Relaxed structures: R-3m CdCl2(0001) on P63/mmc MoSe2(0001)

3 cells of CdCl2(0001) on 4 of MoSe2(0001), with [1-100] along [11-20]; the film is strained by −0.5% and −0.5% in the plane and +0.8% along its normal. The learned potential PET-MAD placed the film on the substrate, for up to three pairs of terminations. DFT then relaxed up to 6 Å on each side of the interface, with the rest of the substrate held and the rest of the film rigid, and the same atoms of each slab alone.

The interface (12 Cd, 24 Cl, 16 Mo and 32 Se atoms), relaxed in r2SCAN+rVV10:
84
Lattice="6.6199 0 0 -3.31 5.733 0 0 0 60.48" pbc="T T F"
Se 1.66 0.955 6.804
Se 4.97 0.955 6.804
Se 0.005 3.822 6.804
Se 3.315 3.822 6.804
Mo 0.003 1.91 8.459
Mo 3.313 1.91 8.459
Mo -1.652 4.777 8.459
Mo 1.658 4.777 8.459
Se 1.657 0.954 10.108
Se 4.967 0.954 10.108
Se 0.002 3.821 10.108
Se 3.312 3.821 10.108
Se 0 1.911 13.392
Se 3.31 1.911 13.392
Se -1.655 4.777 13.392
Se 1.655 4.777 13.392
Mo 1.655 0.956 15.052
Mo 4.965 0.956 15.052
Mo 0 3.822 15.052
Mo 3.31 3.822 15.052
Se 0 1.911 16.711
Se 3.31 1.911 16.711
Se -1.655 4.777 16.711
Se 1.655 4.777 16.711
Se 1.655 0.956 19.955
Se 4.965 0.956 19.955
Se 0 3.822 19.955
Se 3.31 3.822 19.955
Mo 0 1.911 21.615
Mo 3.31 1.911 21.615
Mo -1.655 4.777 21.615
Mo 1.655 4.777 21.615
Se 1.655 0.956 23.274
Se 4.965 0.956 23.274
Se 0 3.822 23.274
Se 3.31 3.822 23.274
Se 0.006 1.908 26.539
Se 3.315 1.913 26.538
Se -1.652 4.778 26.54
Se 1.655 4.775 26.538
Mo 1.663 0.955 28.197
Mo 4.969 0.954 28.195
Mo 0 3.818 28.197
Mo 3.312 3.825 28.196
Se 3.32 1.916 29.848
Se 1.65 4.774 29.849
Se 0.007 1.904 29.853
Se -1.653 4.779 29.857
Cl 2.639 1.23 33.275
Cl -0.659 3.151 33.262
Cl 2.663 5.066 33.271
Cd 0.444 1.239 34.722
Cd 3.757 3.15 34.705
Cd 0.444 5.057 34.707
Cl 4.854 1.239 36.151
Cl 1.55 3.152 36.152
Cl -1.76 5.054 36.159
Cl 0.448 1.237 39.104
Cl 3.758 3.148 39.104
Cl 0.448 5.059 39.104
Cd 4.862 1.237 40.555
Cd 1.552 3.148 40.555
Cd -1.758 5.059 40.555
Cl 2.655 1.237 42.005
Cl -0.655 3.148 42.005
Cl 2.655 5.059 42.005
Cl 4.862 1.237 44.941
Cl 1.552 3.148 44.941
Cl -1.758 5.059 44.941
Cd 2.655 1.237 46.391
Cd -0.655 3.148 46.391
Cd 2.655 5.059 46.391
Cl 0.448 1.237 47.841
Cl 3.758 3.148 47.841
Cl 0.448 5.059 47.841
Cl 2.653 1.236 50.781
Cl -0.657 3.147 50.781
Cl 2.653 5.058 50.781
Cd 0.446 1.237 52.226
Cd 3.756 3.148 52.226
Cd 0.446 5.059 52.226
Cl 4.859 1.237 53.679
Cl 1.549 3.148 53.679
Cl -1.761 5.059 53.679

The strained slab of R-3m CdCl2(0001) alone (12 Cd and 24 Cl atoms), relaxed in r2SCAN+rVV10:
36
Lattice="6.6199 0 0 -3.31 5.733 0 0 0 33.6" pbc="T T F"
Cl 2.654 1.235 6.579
Cl -0.659 3.143 6.581
Cl 2.656 5.057 6.58
Cd 0.449 1.236 8.033
Cd 3.759 3.147 8.032
Cd 0.451 5.056 8.03
Cl 4.862 1.236 9.476
Cl 1.554 3.146 9.478
Cl -1.756 5.059 9.478
Cl 0.451 1.236 12.446
Cl 3.761 3.147 12.446
Cl 0.451 5.059 12.446
Cd 4.864 1.236 13.897
Cd 1.554 3.147 13.897
Cd -1.756 5.059 13.897
Cl 2.657 1.236 15.347
Cl -0.653 3.147 15.347
Cl 2.657 5.059 15.347
Cl 4.864 1.236 18.282
Cl 1.554 3.147 18.282
Cl -1.756 5.059 18.282
Cd 2.657 1.236 19.733
Cd -0.653 3.147 19.733
Cd 2.657 5.059 19.733
Cl 0.451 1.236 21.183
Cl 3.761 3.147 21.183
Cl 0.451 5.059 21.183
Cl 2.655 1.236 24.123
Cl -0.655 3.147 24.123
Cl 2.655 5.058 24.123
Cd 0.448 1.236 25.568
Cd 3.758 3.147 25.568
Cd 0.448 5.058 25.568
Cl 4.861 1.236 27.021
Cl 1.551 3.147 27.021
Cl -1.759 5.059 27.021
